Relaxed structures from a DFT study of an adatom of Ni on free-standing monolayer GaSe

They can include metastable forms and reference structures, such as a clean host or a free molecule. Learned potentials proposed many of the starting structures, and made any amorphous part.

A slab (Ga128NiSe128, charge -1, net moment 1 μB), relaxed in r2SCAN+rVV10:
257
Lattice="30.0046 0 0 -15.0023 25.9848 0 0 0 21" pbc="T T F"
Se -0.014 2.272 7.916
Se -13.044 24.837 7.919
Se 13.023 24.842 7.958
Se 7.486 2.161 8.115
Se 11.242 2.164 8.099
Se 14.998 2.165 8.089
Se 18.753 2.164 8.09
Se 22.506 2.165 8.09
Se 26.261 2.154 8.131
Se -1.88 5.421 8.128
Se 1.877 5.411 8.13
Se 5.615 5.402 8.115
Se 9.367 5.408 8.104
Se 13.12 5.411 8.091
Se 16.874 5.412 8.086
Se 20.627 5.412 8.087
Se 24.38 5.41 8.088
Se -3.751 8.668 8.082
Se 0 8.665 8.095
Se 3.75 8.66 8.101
Se 7.495 8.654 8.099
Se 11.246 8.657 8.091
Se 14.998 8.659 8.086
Se 18.751 8.66 8.082
Se 22.505 8.66 8.085
Se -5.626 11.912 8.08
Se -1.874 11.912 8.087
Se 1.877 11.91 8.092
Se 5.626 11.909 8.09
Se 9.374 11.906 8.089
Se 13.124 11.908 8.086
Se 16.875 11.909 8.082
Se 20.627 11.909 8.08
Se -7.499 15.157 8.08
Se -3.748 15.159 8.082
Se 0.002 15.159 8.085
Se 3.752 15.159 8.087
Se 7.501 15.157 8.088
Se 11.251 15.159 8.09
Se 15 15.158 8.087
Se 18.751 15.159 8.084
Se -9.371 18.402 8.083
Se -5.623 18.406 8.087
Se -1.873 18.407 8.085
Se 1.878 18.407 8.086
Se 5.628 18.408 8.091
Se 9.375 18.406 8.089
Se 13.128 18.408 8.09
Se 16.875 18.409 8.088
Se -11.248 21.647 8.128
Se -7.498 21.652 8.096
Se -3.75 21.655 8.092
Se 0.002 21.655 8.087
Se 3.753 21.655 8.091
Se 7.504 21.655 8.093
Se 11.259 21.653 8.133
Se 14.996 21.665 8.132
Se -9.378 24.904 8.13
Se -5.628 24.902 8.101
Se -1.876 24.902 8.09
Se 1.875 24.902 8.088
Se 5.625 24.901 8.089
Se 9.379 24.908 8.134
Se 3.727 2.152 8.185
Ga 14.969 25.968 8.897
Ga 15.002 -0.002 9.248
Ga 16.877 3.245 9.246
Ga 20.635 3.245 9.249
Ga 14.998 6.493 9.246
Ga 18.753 6.494 9.243
Ga 22.509 6.491 9.246
Ga -5.624 9.745 9.244
Ga -1.875 9.744 9.249
Ga 13.122 9.743 9.246
Ga 16.876 9.743 9.242
Ga 20.629 9.743 9.24
Ga -7.501 12.993 9.239
Ga -3.75 12.993 9.241
Ga 0.001 12.993 9.246
Ga 3.751 12.993 9.248
Ga 7.499 12.993 9.248
Ga 11.249 12.993 9.246
Ga 15 12.994 9.243
Ga 18.752 12.994 9.24
Ga -9.373 16.243 9.239
Ga -5.625 16.24 9.241
Ga -1.874 16.241 9.243
Ga 1.877 16.242 9.245
Ga 5.627 16.242 9.247
Ga 9.375 16.245 9.249
Ga 13.127 16.248 9.249
Ga 16.876 16.248 9.246
Ga -7.502 19.489 9.25
Ga -3.749 19.489 9.246
Ga 0.002 19.489 9.245
Ga 3.753 19.49 9.248
Ga -1.875 22.737 9.248
Ga 1.877 22.737 9.247
Ga 3.754 25.982 9.249
Ga 22.498 0.004 9.263
Ga -1.838 3.226 9.266
Ga 1.806 3.196 9.308
Ga 5.616 3.242 9.297
Ga 9.362 3.24 9.265
Ga 13.121 3.244 9.251
Ga 24.383 3.245 9.262
Ga -3.758 6.505 9.257
Ga 0.008 6.5 9.272
Ga 3.741 6.493 9.277
Ga 7.487 6.487 9.265
Ga 11.243 6.491 9.254
Ga 1.874 9.742 9.256
Ga 5.62 9.744 9.255
Ga 9.37 9.741 9.251
Ga -11.248 19.478 9.257
Ga 7.506 19.493 9.254
Ga 11.252 19.482 9.263
Ga 15.002 19.493 9.262
Ga -9.369 22.742 9.274
Ga -5.629 22.736 9.257
Ga 5.632 22.738 9.254
Ga 9.375 22.736 9.277
Ga -13.128 22.779 9.267
Ga 13.129 22.774 9.304
Ga -11.332 25.95 9.309
Ga -7.509 25.978 9.277
Ga -3.754 25.98 9.255
Ga 11.285 25.968 9.302
Ga 0.952 0.55 11.01
Ga 15.005 -0.002 11.679
Ga 22.503 -0.002 11.69
Ga -1.834 3.23 11.719
Ga 5.616 3.242 11.724
Ga 9.367 3.241 11.697
Ga 13.124 3.245 11.683
Ga 16.879 3.246 11.678
Ga 20.635 3.245 11.681
Ga 24.386 3.242 11.69
Ga -3.761 6.516 11.683
Ga 0.005 6.512 11.702
Ga 3.745 6.51 11.706
Ga 7.49 6.491 11.697
Ga 11.246 6.493 11.685
Ga 15 6.494 11.677
Ga 18.753 6.495 11.675
Ga 22.508 6.492 11.678
Ga 1.874 9.75 11.689
Ga 9.372 9.743 11.683
Ga 13.124 9.744 11.677
Ga 16.877 9.744 11.673
Ga 20.628 9.744 11.671
Ga -5.627 9.75 11.676
Ga -1.878 9.751 11.682
Ga 5.624 9.753 11.686
Ga -7.501 12.993 11.669
Ga -3.751 12.996 11.673
Ga 0 12.996 11.677
Ga 3.751 12.997 11.68
Ga 7.501 12.996 11.679
Ga 11.25 12.994 11.678
Ga 15.001 12.993 11.675
Ga 18.752 12.993 11.671
Ga -9.37 16.238 11.671
Ga -5.624 16.238 11.673
Ga -1.874 16.241 11.674
Ga 1.877 16.243 11.676
Ga 5.627 16.243 11.679
Ga 9.374 16.245 11.68
Ga 13.128 16.248 11.681
Ga 16.877 16.246 11.678
Ga -11.24 19.471 11.683
Ga -7.497 19.483 11.682
Ga -3.747 19.487 11.677
Ga 0.003 19.488 11.676
Ga 3.752 19.49 11.679
Ga 7.505 19.493 11.686
Ga 11.25 19.489 11.69
Ga 15.001 19.497 11.69
Ga -9.361 22.735 11.704
Ga -5.622 22.732 11.689
Ga -1.871 22.735 11.68
Ga 1.878 22.737 11.679
Ga 5.631 22.738 11.686
Ga 9.38 22.739 11.705
Ga -13.122 22.781 11.72
Ga -7.493 25.973 11.706
Ga -3.744 25.979 11.686
Ga 3.753 25.981 11.68
Ga 1.805 3.223 11.769
Ga 13.147 22.839 11.753
Ga -11.311 25.937 11.769
Ga 11.351 25.949 11.751
Se 11.256 2.162 12.846
Se 15.004 2.164 12.838
Se 18.752 2.165 12.836
Se 22.498 2.169 12.848
Se 26.254 2.172 12.839
Se -1.896 5.447 12.827
Se 13.127 5.413 12.84
Se 16.877 5.414 12.835
Se 20.625 5.416 12.835
Se 24.374 5.419 12.844
Se -3.761 8.684 12.845
Se 7.5 8.667 12.846
Se 11.251 8.662 12.84
Se 15.002 8.661 12.834
Se 18.752 8.662 12.832
Se 22.501 8.665 12.834
Se -5.629 11.917 12.832
Se -1.879 11.921 12.837
Se 1.875 11.923 12.84
Se 5.628 11.921 12.842
Se 9.376 11.911 12.838
Se 13.127 11.909 12.835
Se 16.878 11.908 12.832
Se 20.628 11.909 12.829
Se -7.497 15.152 12.832
Se -3.748 15.159 12.833
Se 0.001 15.163 12.836
Se 3.75 15.163 12.838
Se 7.5 15.158 12.839
Se 11.251 15.157 12.836
Se 15.003 15.153 12.835
Se 18.755 15.154 12.827
Se -9.362 18.386 12.845
Se -5.617 18.398 12.835
Se -1.871 18.404 12.836
Se 1.876 18.406 12.837
Se 5.624 18.405 12.839
Se 9.37 18.398 12.847
Se 13.127 18.4 12.849
Se 16.88 18.399 12.844
Se -11.233 21.619 12.828
Se -3.739 21.648 12.84
Se 11.251 21.638 12.835
Se 15.008 21.65 12.84
Se 0.004 21.651 12.838
Se 3.748 21.653 12.839
Se -1.865 24.899 12.842
Se 1.875 24.901 12.839
Se 5.616 24.901 12.847
Se 9.363 24.91 12.834
Ni 0.03 0.017 12.937
Se 3.743 2.162 12.867
Se 7.508 2.159 12.869
Se 5.623 5.422 12.869
Se 9.377 5.414 12.85
Se 1.883 5.469 12.876
Se -0.006 8.688 12.853
Se 3.756 8.687 12.854
Se -7.481 21.635 12.853
Se 7.492 21.649 12.854
Se -9.325 24.882 12.877
Se -5.601 24.894 12.854
Se -0.055 2.308 13.083
Se -13.031 24.782 13.084
Se 13.044 24.854 13.065

A slab (Ga72NiSe72, charge -2), relaxed in rev-vdW-DF2:
145
Lattice="22.7553 0 0 -11.3777 19.7067 0 0 0 21" pbc="T T F"
Se 9.271 18.49 7.826
Se 0.004 2.259 7.987
Se -9.421 18.581 7.989
Se 7.575 2.186 8.126
Se 11.375 2.189 8.109
Se 15.171 2.19 8.095
Se 18.98 2.177 8.124
Se -1.894 5.476 8.137
Se 1.901 5.501 8.086
Se 5.68 5.468 8.127
Se 9.477 5.472 8.112
Se 13.274 5.474 8.104
Se 17.073 5.47 8.102
Se -3.792 8.761 8.098
Se -0.004 8.762 8.109
Se 3.794 8.758 8.11
Se 7.583 8.756 8.109
Se 11.378 8.758 8.104
Se 15.172 8.759 8.107
Se -5.686 12.042 8.098
Se -1.897 12.042 8.102
Se 1.892 12.04 8.103
Se 5.677 12.031 8.089
Se 9.482 12.044 8.094
Se 13.273 12.051 8.101
Se -7.583 15.329 8.136
Se -3.791 15.321 8.108
Se -0.004 15.325 8.102
Se 3.778 15.319 8.088
Se 7.568 15.297 8.114
Se 11.375 15.349 8.124
Se -5.66 18.601 8.081
Se -1.895 18.613 8.109
Se 1.881 18.608 8.088
Se 5.653 18.612 8.114
Se 3.769 2.176 8.201
Ga 11.171 19.589 9.118
Ga -1.83 3.244 9.296
Ga 1.829 3.246 9.346
Ga 5.671 3.274 9.319
Ga 9.471 3.276 9.289
Ga 13.282 3.278 9.278
Ga 17.087 3.268 9.278
Ga -3.784 6.569 9.286
Ga 0.026 6.559 9.287
Ga 3.762 6.559 9.29
Ga 7.573 6.565 9.289
Ga 11.376 6.568 9.28
Ga 15.182 6.563 9.278
Ga 1.894 9.848 9.281
Ga -5.68 9.858 9.278
Ga -1.896 9.852 9.281
Ga 5.68 9.856 9.281
Ga 9.48 9.864 9.277
Ga 13.274 9.866 9.277
Ga -7.581 13.146 9.286
Ga -3.793 13.138 9.281
Ga -0.003 13.136 9.278
Ga 3.792 13.137 9.274
Ga 7.572 13.121 9.278
Ga 11.373 13.164 9.278
Ga -5.684 16.45 9.286
Ga -1.902 16.423 9.28
Ga 1.895 16.422 9.274
Ga 5.677 16.416 9.275
Ga -9.484 16.5 9.297
Ga 9.455 16.479 9.27
Ga -7.646 19.664 9.342
Ga -3.816 19.685 9.288
Ga -0.002 19.698 9.28
Ga 3.771 19.704 9.278
Ga 7.621 19.655 9.27
Ga 1.118 0.644 11.056
Ga 9.48 3.276 11.746
Ga 13.289 3.277 11.736
Ga 17.099 3.263 11.733
Ga -3.783 6.573 11.739
Ga 3.773 6.573 11.75
Ga 7.577 6.572 11.746
Ga 11.378 6.569 11.738
Ga 15.183 6.562 11.736
Ga -5.679 9.858 11.735
Ga -1.898 9.856 11.739
Ga 1.895 9.855 11.74
Ga 5.685 9.865 11.737
Ga 9.482 9.87 11.735
Ga 13.274 9.868 11.736
Ga -7.576 13.143 11.738
Ga -3.792 13.136 11.739
Ga 0 13.138 11.736
Ga 3.796 13.142 11.735
Ga 7.578 13.138 11.729
Ga 11.375 13.176 11.732
Ga -5.68 16.437 11.749
Ga -1.896 16.421 11.739
Ga 1.901 16.423 11.734
Ga 5.69 16.423 11.729
Ga -3.8 19.687 11.749
Ga 0.008 19.698 11.736
Ga 3.789 19.701 11.729
Ga -1.804 3.235 11.777
Ga 1.839 3.281 11.822
Ga 5.682 3.281 11.772
Ga 0.015 6.571 11.75
Ga -9.478 16.527 11.778
Ga 9.494 16.559 11.757
Ga 7.71 19.65 11.757
Ga -7.622 19.663 11.818
Se 3.807 2.199 12.945
Se 7.6 2.181 12.928
Se 11.389 2.187 12.912
Se 15.179 2.187 12.911
Se 18.982 2.17 12.887
Se -1.901 5.496 12.901
Se 5.689 5.492 12.929
Se 9.484 5.476 12.917
Se 13.277 5.474 12.909
Se 17.072 5.467 12.911
Se -3.796 8.768 12.921
Se -0.004 8.777 12.918
Se 3.799 8.777 12.918
Se 7.589 8.77 12.912
Se 11.379 8.761 12.909
Se 15.172 8.76 12.905
Se -5.682 12.035 12.921
Se -1.893 12.045 12.916
Se 1.897 12.049 12.911
Se 5.683 12.043 12.919
Se 9.484 12.052 12.91
Se 13.27 12.052 12.91
Se -7.568 15.311 12.901
Se -3.779 15.316 12.917
Se 0.005 15.326 12.91
Se 3.787 15.325 12.912
Se 7.584 15.314 12.869
Se 11.37 15.353 12.887
Se -1.878 18.608 12.917
Se 1.894 18.607 12.919
Se 5.677 18.618 12.869
Se 1.904 5.543 12.978
Se -5.628 18.587 12.976
Ni 11.363 19.694 12.955
Se 9.373 18.549 13.142
Se -0.021 2.284 13.17
Se -9.407 18.543 13.174

A slab (Ga128NiSe128, charge -2), relaxed in r2SCAN+rVV10:
257
Lattice="30.0046 0 0 -15.0023 25.9848 0 0 0 21" pbc="T T F"
Se 12.982 24.818 7.898
Se 0.001 2.233 7.968
Se -13.067 24.869 7.967
Se -9.345 24.888 8.049
Se 26.272 2.147 8.129
Se 7.493 2.159 8.101
Se 11.25 2.163 8.082
Se 15.003 2.165 8.078
Se 18.757 2.163 8.081
Se 22.511 2.163 8.083
Se -1.872 5.411 8.128
Se 1.879 5.446 8.051
Se 5.616 5.409 8.101
Se 9.37 5.41 8.086
Se 13.126 5.413 8.079
Se 16.88 5.413 8.078
Se 20.634 5.411 8.082
Se 24.389 5.404 8.088
Se -3.749 8.664 8.081
Se -0.004 8.667 8.092
Se 3.754 8.667 8.091
Se 7.498 8.66 8.082
Se 11.25 8.661 8.079
Se 15.003 8.662 8.077
Se 18.756 8.661 8.078
Se 22.509 8.657 8.084
Se -5.625 11.91 8.079
Se -1.876 11.912 8.082
Se 1.875 11.912 8.081
Se 5.625 11.912 8.077
Se 9.376 11.911 8.078
Se 13.128 11.912 8.077
Se 16.879 11.912 8.078
Se 20.629 11.91 8.079
Se -7.5 15.158 8.079
Se -3.751 15.158 8.079
Se -0.001 15.158 8.078
Se 3.748 15.158 8.077
Se 7.498 15.155 8.076
Se 11.252 15.162 8.081
Se 15.003 15.163 8.082
Se 18.752 15.164 8.084
Se -9.374 18.406 8.08
Se -5.624 18.404 8.082
Se -1.876 18.405 8.078
Se 1.873 18.404 8.076
Se 5.622 18.404 8.08
Se 9.367 18.399 8.074
Se 13.129 18.414 8.083
Se 16.874 18.42 8.088
Se -7.498 21.647 8.091
Se 7.494 21.65 8.08
Se 11.246 21.639 8.121
Se -11.252 21.657 8.127
Se -3.749 21.652 8.08
Se -0.001 21.652 8.078
Se 3.747 21.652 8.08
Se 14.995 21.679 8.128
Se -5.619 24.903 8.091
Se -1.873 24.9 8.077
Se 1.872 24.901 8.076
Se 5.615 24.897 8.075
Se 9.361 24.905 8.122
Se 3.732 2.155 8.171
Ga 14.881 25.914 9.085
Ga 9.361 3.237 9.246
Ga 13.121 3.243 9.237
Ga 16.882 3.244 9.236
Ga 20.645 3.24 9.241
Ga 7.484 6.488 9.246
Ga 11.242 6.491 9.238
Ga 15.002 6.493 9.235
Ga 18.761 6.492 9.236
Ga 22.522 6.483 9.242
Ga -5.615 9.74 9.24
Ga -1.873 9.74 9.246
Ga 1.873 9.738 9.244
Ga 5.62 9.744 9.242
Ga 9.369 9.742 9.237
Ga 13.124 9.745 9.234
Ga 16.881 9.746 9.234
Ga 20.636 9.742 9.236
Ga -7.498 12.994 9.237
Ga -3.749 12.992 9.238
Ga 0 12.989 9.239
Ga 3.749 12.99 9.237
Ga 7.497 12.992 9.236
Ga 11.25 12.998 9.235
Ga 15.003 13.001 9.236
Ga 18.754 13 9.236
Ga -5.626 16.243 9.238
Ga -1.876 16.24 9.237
Ga 1.874 16.24 9.236
Ga 5.625 16.24 9.236
Ga 9.372 16.245 9.237
Ga -9.374 16.252 9.24
Ga 13.128 16.259 9.24
Ga 16.875 16.263 9.242
Ga -7.504 19.493 9.245
Ga -3.753 19.49 9.239
Ga -0.001 19.488 9.236
Ga 3.749 19.488 9.237
Ga 7.503 19.491 9.241
Ga -5.632 22.738 9.244
Ga -1.878 22.736 9.237
Ga 1.874 22.736 9.236
Ga 5.629 22.737 9.241
Ga -3.753 25.98 9.242
Ga -0.002 25.981 9.236
Ga 3.752 25.978 9.237
Ga 22.492 -0.001 9.253
Ga -1.809 3.207 9.276
Ga 1.818 3.219 9.302
Ga 5.609 3.239 9.278
Ga 24.403 3.23 9.257
Ga -3.74 6.493 9.256
Ga 0.032 6.482 9.255
Ga 3.718 6.482 9.252
Ga -11.249 19.499 9.255
Ga 11.245 19.479 9.252
Ga 14.999 19.518 9.257
Ga 9.371 22.734 9.262
Ga -13.129 22.815 9.275
Ga -9.372 22.771 9.254
Ga 13.115 22.796 9.28
Ga -11.302 25.948 9.3
Ga 11.297 25.944 9.281
Ga -7.529 25.963 9.251
Ga 1.076 0.621 11.059
Ga 3.669 -0.002 11.734
Ga -1.788 3.195 11.729
Ga 1.833 3.182 11.737
Ga 5.627 3.249 11.704
Ga 9.37 3.237 11.677
Ga 13.126 3.243 11.668
Ga 16.883 3.244 11.666
Ga 20.646 3.24 11.672
Ga 24.41 3.226 11.685
Ga -3.74 6.5 11.682
Ga 0.029 6.484 11.692
Ga 3.719 6.486 11.688
Ga 7.489 6.496 11.677
Ga 11.245 6.492 11.669
Ga 15.003 6.494 11.665
Ga 18.76 6.492 11.667
Ga 22.522 6.483 11.674
Ga -5.617 9.745 11.672
Ga -1.874 9.743 11.677
Ga 1.874 9.743 11.676
Ga 5.622 9.747 11.672
Ga 9.372 9.745 11.668
Ga 13.125 9.746 11.665
Ga 16.881 9.746 11.665
Ga 20.635 9.742 11.667
Ga -7.498 12.994 11.667
Ga -3.749 12.993 11.67
Ga 0 12.992 11.67
Ga 3.749 12.992 11.669
Ga 7.497 12.993 11.667
Ga 11.251 12.999 11.666
Ga 15.003 13.001 11.667
Ga 18.754 12.999 11.667
Ga -9.372 16.248 11.671
Ga -5.625 16.242 11.67
Ga -1.876 16.24 11.668
Ga 1.874 16.24 11.667
Ga 5.624 16.239 11.667
Ga 9.369 16.243 11.668
Ga 13.128 16.26 11.672
Ga 16.876 16.263 11.674
Ga -11.243 19.496 11.682
Ga -7.502 19.491 11.676
Ga -3.751 19.489 11.67
Ga -0.001 19.487 11.667
Ga 3.748 19.487 11.667
Ga 7.501 19.49 11.674
Ga 11.241 19.485 11.677
Ga 14.998 19.526 11.684
Ga -5.628 22.736 11.676
Ga -1.877 22.736 11.669
Ga 1.873 22.736 11.667
Ga 5.627 22.736 11.674
Ga 9.375 22.736 11.69
Ga -13.13 22.839 11.727
Ga -9.373 22.769 11.691
Ga 13.134 22.859 11.736
Ga 11.362 25.93 11.737
Ga -7.526 25.962 11.687
Ga -3.75 25.98 11.672
Ga -0.002 25.981 11.667
Ga 3.75 25.977 11.669
Ga 7.492 25.977 11.678
Se 7.522 2.157 12.844
Se 11.263 2.164 12.831
Se 15.006 2.165 12.824
Se 18.754 2.163 12.824
Se 22.503 2.163 12.839
Se 26.267 2.154 12.832
Se -1.879 5.438 12.823
Se 5.629 5.436 12.844
Se 9.379 5.415 12.83
Se 13.129 5.414 12.824
Se 16.879 5.413 12.823
Se 20.629 5.413 12.827
Se 24.383 5.409 12.839
Se -3.756 8.678 12.842
Se -0.002 8.679 12.835
Se 3.757 8.68 12.832
Se 7.505 8.672 12.831
Se 11.253 8.663 12.824
Se 15.004 8.662 12.822
Se 18.754 8.662 12.824
Se 22.505 8.661 12.825
Se -5.627 11.915 12.828
Se -1.876 11.919 12.83
Se 1.876 11.92 12.83
Se 5.627 11.918 12.83
Se 9.378 11.914 12.824
Se 13.128 11.911 12.823
Se 16.878 11.911 12.824
Se 20.629 11.91 12.824
Se -7.497 15.154 12.828
Se -3.749 15.159 12.828
Se -0.001 15.161 12.827
Se 3.748 15.16 12.826
Se 7.496 15.153 12.827
Se 11.25 15.16 12.823
Se 15.002 15.159 12.827
Se 18.753 15.16 12.825
Se -9.365 18.393 12.841
Se -5.619 18.401 12.83
Se -1.873 18.404 12.827
Se 1.872 18.404 12.826
Se 5.618 18.401 12.826
Se 9.36 18.389 12.837
Se 13.124 18.406 12.838
Se 16.876 18.411 12.838
Se -11.233 21.639 12.822
Se -7.487 21.644 12.835
Se -3.742 21.649 12.83
Se 3.742 21.65 12.826
Se 7.483 21.643 12.84
Se 11.237 21.625 12.816
Se 0 21.651 12.826
Se 14.999 21.67 12.831
Se -5.607 24.898 12.832
Se -1.868 24.899 12.83
Se 1.869 24.9 12.827
Se 5.603 24.896 12.838
Se 9.344 24.904 12.816
Se 3.791 2.188 12.876
Se 1.884 5.459 12.894
Se -9.335 24.888 12.892
Ni 14.962 25.961 12.92
Se -0.028 2.252 13.095
Se -13.066 24.834 13.095
Se 12.989 24.822 13.102
